Relaxed point defects in Co2FeB (Pnma)

Each is one defect in a periodic cell, named by the atoms that it adds and removes. Nearby atoms may have rearranged, and its site needn't be the most stable one. Unless it was free, the lattice is the bulk crystal's, which may come from another functional.

Cu in place of one Fe atom (B24Co48CuFe23, net moment 130.8 μB), relaxed in r2SCAN:
96
Lattice="-5.2557 -6.5233 -4.4396 -5.2557 6.5233 -4.4396 0 0 -13.3187" pbc="T T T"
Co -9.58 0.339 -20.67
Fe -7.784 1.632 -19.425
Co -8.8 -0.361 -18.446
B -7.291 -1.632 -18.112
B -8.481 1.632 -17.421
Fe -5.358 -1.626 -17.206
Fe -5.358 4.89 -17.207
Co -6.936 -3.606 -17.072
Co -6.941 0.348 -17.065
Co -6.941 2.917 -17.066
Co -4.325 -3.598 -16.23
Co -9.553 0.347 -16.227
Co -4.311 0.344 -16.226
Co -4.311 2.921 -16.226
Fe -7.976 -1.638 -16.076
B -5.838 1.633 -15.89
B -5.841 -4.892 -15.843
B -4.671 -1.643 -15.173
B -4.671 4.907 -15.174
Fe -7.778 1.632 -14.992
Fe -2.516 1.632 -14.985
Co -6.219 -2.904 -14.851
Co -6.191 -0.335 -14.849
Co -6.191 3.6 -14.849
Co -3.545 -2.898 -14.007
Co -8.826 -0.339 -14.007
Co -3.562 -0.338 -14.008
Co -3.562 3.602 -14.008
Cu -5.114 -4.891 -13.872
Fe -5.145 1.632 -13.864
B -7.303 -1.617 -13.673
B -2.036 -1.627 -13.673
B -8.465 1.632 -12.962
B -3.208 1.632 -12.954
Fe -5.36 -1.636 -12.772
Fe -5.36 4.9 -12.772
Co -6.957 -3.605 -12.628
Co -6.942 0.343 -12.629
Co -1.68 0.348 -12.633
Co -6.942 2.922 -12.629
Co -4.297 -3.606 -11.787
Co -9.567 0.342 -11.788
Co -4.314 0.339 -11.789
Co -4.315 2.925 -11.789
Fe -7.982 -1.637 -11.645
Fe -2.72 -1.621 -11.637
B -5.84 1.632 -11.457
B -5.838 -4.891 -11.437
B -4.666 -1.632 -10.748
B -4.667 4.897 -10.748
Fe -2.522 1.632 -10.557
Fe -7.775 1.632 -10.545
Co -6.187 -2.922 -10.408
Co -0.963 -0.355 -10.412
Co -6.194 -0.344 -10.412
Co -6.194 3.608 -10.412
Co -3.571 -2.919 -9.567
Co -8.82 -0.342 -9.568
Co -3.574 -0.343 -9.567
Co -3.574 3.607 -9.567
Fe -5.149 -4.891 -9.419
Fe -5.15 1.632 -9.43
B -7.294 -1.633 -9.24
B -2.047 -1.641 -9.234
B -8.465 1.633 -8.51
B -3.217 1.632 -8.536
Fe -5.358 -1.631 -8.334
Fe -5.358 4.895 -8.334
Co -6.942 -3.603 -8.188
Co -6.933 0.343 -8.197
Co -1.7 0.345 -8.189
Co -6.933 2.922 -8.197
Co -4.312 -3.6 -7.349
Co -4.316 0.343 -7.347
Co -4.316 2.922 -7.347
Fe -7.986 -1.63 -7.21
Fe -2.727 -1.621 -7.205
B -5.836 -4.891 -7.014
B -5.845 1.632 -7.015
B -4.667 -1.627 -6.306
B -4.667 4.891 -6.306
Fe -2.524 1.632 -6.114
Co -6.188 -2.918 -5.969
Co -6.196 -0.338 -5.971
Co -0.931 -0.337 -5.968
Co -6.196 3.602 -5.971
Co -3.565 -2.916 -5.128
Co -3.568 -0.338 -5.127
Co -3.567 3.603 -5.127
Fe -5.144 -4.891 -4.984
Fe -5.152 1.632 -4.99
B -2.039 -1.626 -4.8
B -3.212 1.632 -4.086
Co -1.687 0.344 -3.748
Fe -2.731 -1.629 -2.771
Co -0.933 -0.341 -1.529

Cu in place of one Co atom (B24Co47CuFe24, net moment 131.9 μB), relaxed in r2SCAN:
96
Lattice="-5.2557 -6.5233 -4.4396 -5.2557 6.5233 -4.4396 0 0 -13.3187" pbc="T T T"
Cu -9.533 0.379 -20.632
Fe -7.74 1.641 -19.382
Co -8.802 -0.36 -18.425
B -7.292 -1.636 -18.117
B -8.47 1.621 -17.39
Fe -5.353 -1.643 -17.218
Fe -5.371 4.889 -17.2
Co -6.951 -3.598 -17.071
Co -6.929 0.343 -17.068
Co -6.946 2.919 -17.069
Co -4.309 -3.619 -16.227
Co -9.58 0.339 -16.226
Co -4.322 0.338 -16.235
Co -4.322 2.925 -16.227
Fe -7.989 -1.624 -16.09
B -5.867 -4.876 -15.885
B -5.842 1.629 -15.889
B -4.676 -1.642 -15.188
B -4.671 4.876 -15.157
Fe -7.783 1.628 -14.994
Fe -2.528 1.624 -14.996
Co -6.199 -2.926 -14.852
Co -6.203 3.602 -14.851
Co -6.196 -0.345 -14.846
Co -3.575 -2.921 -14.003
Co -8.824 -0.344 -14.009
Co -3.585 -0.347 -14.017
Co -3.564 3.592 -14.011
Fe -5.157 -4.896 -13.857
Fe -5.16 1.63 -13.865
B -7.3 -1.636 -13.671
B -2.05 -1.625 -13.675
B -8.47 1.632 -12.965
B -3.228 1.64 -12.975
Fe -5.365 -1.63 -12.771
Fe -5.361 4.893 -12.78
Co -6.947 -3.599 -12.627
Co -6.947 0.342 -12.632
Co -1.728 0.359 -12.65
Co -6.945 2.921 -12.629
Co -4.318 -3.604 -11.788
Co -9.578 0.346 -11.793
Co -4.319 0.343 -11.794
Co -4.319 2.924 -11.789
Fe -2.736 -1.625 -11.65
Fe -7.989 -1.621 -11.637
B -5.845 -4.894 -11.456
B -5.84 1.632 -11.458
B -4.672 4.893 -10.75
B -4.668 -1.635 -10.748
Fe -7.775 1.624 -10.564
Fe -2.535 1.621 -10.56
Co -6.195 -2.921 -10.406
Co -0.954 -0.35 -10.426
Co -6.19 -0.35 -10.424
Co -6.195 3.602 -10.407
Co -3.565 -2.919 -9.569
Co -8.822 -0.345 -9.578
Co -3.574 -0.34 -9.571
Co -3.567 3.602 -9.573
Fe -5.152 -4.893 -9.426
Fe -5.152 1.625 -9.427
B -7.298 -1.619 -9.232
B -2.041 -1.617 -9.242
B -8.453 1.646 -8.553
B -3.213 1.634 -8.528
Fe -5.356 -1.63 -8.334
Fe -5.357 4.894 -8.331
Co -6.944 -3.602 -8.189
Co -6.913 0.349 -8.198
Co -1.691 0.341 -8.191
Co -6.938 2.922 -8.186
Co -4.317 -3.602 -7.353
Co -4.307 0.343 -7.349
Co -4.315 2.923 -7.347
Fe -7.984 -1.643 -7.198
Fe -2.729 -1.63 -7.211
B -5.842 -4.892 -7.005
B -5.834 1.628 -7.022
B -4.665 -1.635 -6.305
B -4.667 4.898 -6.299
Fe -2.522 1.634 -6.112
Co -6.192 -2.925 -5.97
Co -6.19 -0.341 -5.974
Co -0.942 -0.342 -5.966
Co -6.194 3.612 -5.965
Co -3.559 -2.926 -5.133
Co -3.564 -0.344 -5.131
Co -3.569 3.606 -5.124
Fe -5.148 -4.889 -4.978
Fe -5.146 1.629 -4.989
B -2.041 -1.634 -4.792
B -3.214 1.632 -4.083
Co -1.689 0.341 -3.746
Fe -2.733 -1.633 -2.764
Co -0.936 -0.338 -1.523

Cu in place of one B atom (B23Co48CuFe24, net moment 134.7 μB), relaxed in r2SCAN:
96
Lattice="-5.2557 -6.5233 -4.4396 -5.2557 6.5233 -4.4396 0 0 -13.3187" pbc="T T T"
Co -9.6 0.331 -20.676
Fe -7.849 1.631 -19.463
Co -8.835 -0.345 -18.449
B -7.308 -1.635 -18.105
B -8.482 1.631 -17.41
Fe -5.37 -1.618 -17.209
Fe -5.37 4.879 -17.209
Co -6.946 -3.602 -17.068
Co -6.972 0.337 -17.057
Co -6.972 2.925 -17.057
Co -4.344 -3.593 -16.237
Co -9.579 0.339 -16.229
Co -4.315 0.339 -16.197
Co -4.315 2.922 -16.197
Fe -7.993 -1.637 -16.083
B -5.85 -4.892 -15.892
B -5.855 1.631 -15.876
B -4.678 -1.627 -15.182
B -4.678 4.889 -15.182
Fe -7.792 1.631 -14.994
Fe -2.523 1.631 -14.987
Co -6.198 -2.912 -14.848
Co -6.201 -0.338 -14.847
Co -6.201 3.599 -14.847
Co -3.579 -2.916 -14.009
Co -8.824 -0.34 -14.01
Co -3.57 -0.339 -13.998
Co -3.57 3.601 -13.998
Fe -5.159 -4.892 -13.868
Fe -5.147 1.631 -13.864
B -7.29 -1.622 -13.666
B -2.052 -1.627 -13.666
B -8.476 1.631 -12.976
B -3.211 1.631 -12.962
Fe -5.354 -1.619 -12.771
Fe -5.354 4.881 -12.771
Co -6.914 -3.594 -12.636
Co -1.69 0.34 -12.629
Co -6.938 0.359 -12.644
Co -6.938 2.903 -12.644
Co -4.323 -3.601 -11.789
Co -9.585 0.347 -11.805
Co -4.312 0.349 -11.788
Co -4.312 2.912 -11.788
Fe -7.947 -1.562 -11.633
Fe -2.737 -1.625 -11.644
B -5.844 -4.892 -11.456
B -5.846 1.631 -11.453
B -4.669 -1.629 -10.739
B -4.669 4.89 -10.739
Fe -7.796 1.631 -10.553
Fe -2.516 1.631 -10.546
Co -6.197 -2.913 -10.414
Co -6.184 -0.325 -10.413
Co -0.943 -0.35 -10.408
Co -6.184 3.587 -10.413
Co -3.568 -2.921 -9.571
Co -8.866 -0.345 -9.593
Co -3.539 -0.347 -9.593
Co -3.539 3.609 -9.593
Fe -5.123 1.631 -9.463
Fe -5.157 -4.892 -9.436
B -7.315 -1.63 -9.253
B -2.034 -1.64 -9.227
B -8.502 1.631 -8.52
B -3.202 1.631 -8.511
Fe -5.376 -1.607 -8.338
Fe -5.376 4.868 -8.338
Co -6.94 -3.606 -8.192
Co -7.052 0.268 -8.238
Co -1.659 0.333 -8.197
Co -7.052 2.994 -8.238
Co -4.33 -3.609 -7.365
Co -4.083 0.179 -7.35
Co -4.083 3.083 -7.35
Fe -2.691 -1.7 -7.194
Fe -8.004 -1.648 -7.207
B -5.847 -4.892 -7.018
Cu -5.705 1.631 -7.029
B -4.66 -1.639 -6.323
B -4.66 4.901 -6.323
Fe -2.518 1.631 -6.091
Co -6.202 -2.929 -5.976
Co -6.196 -0.407 -5.961
Co -0.941 -0.349 -5.974
Co -6.196 3.669 -5.961
Co -3.61 -2.916 -5.154
Co -3.577 -0.347 -5.094
Co -3.577 3.609 -5.094
Fe -5.167 -4.892 -4.989
B -2.059 -1.631 -4.813
Fe -5.195 1.631 -4.8
B -3.209 1.631 -4.073
Co -1.685 0.344 -3.753
Fe -2.748 -1.614 -2.767
Co -0.946 -0.332 -1.537
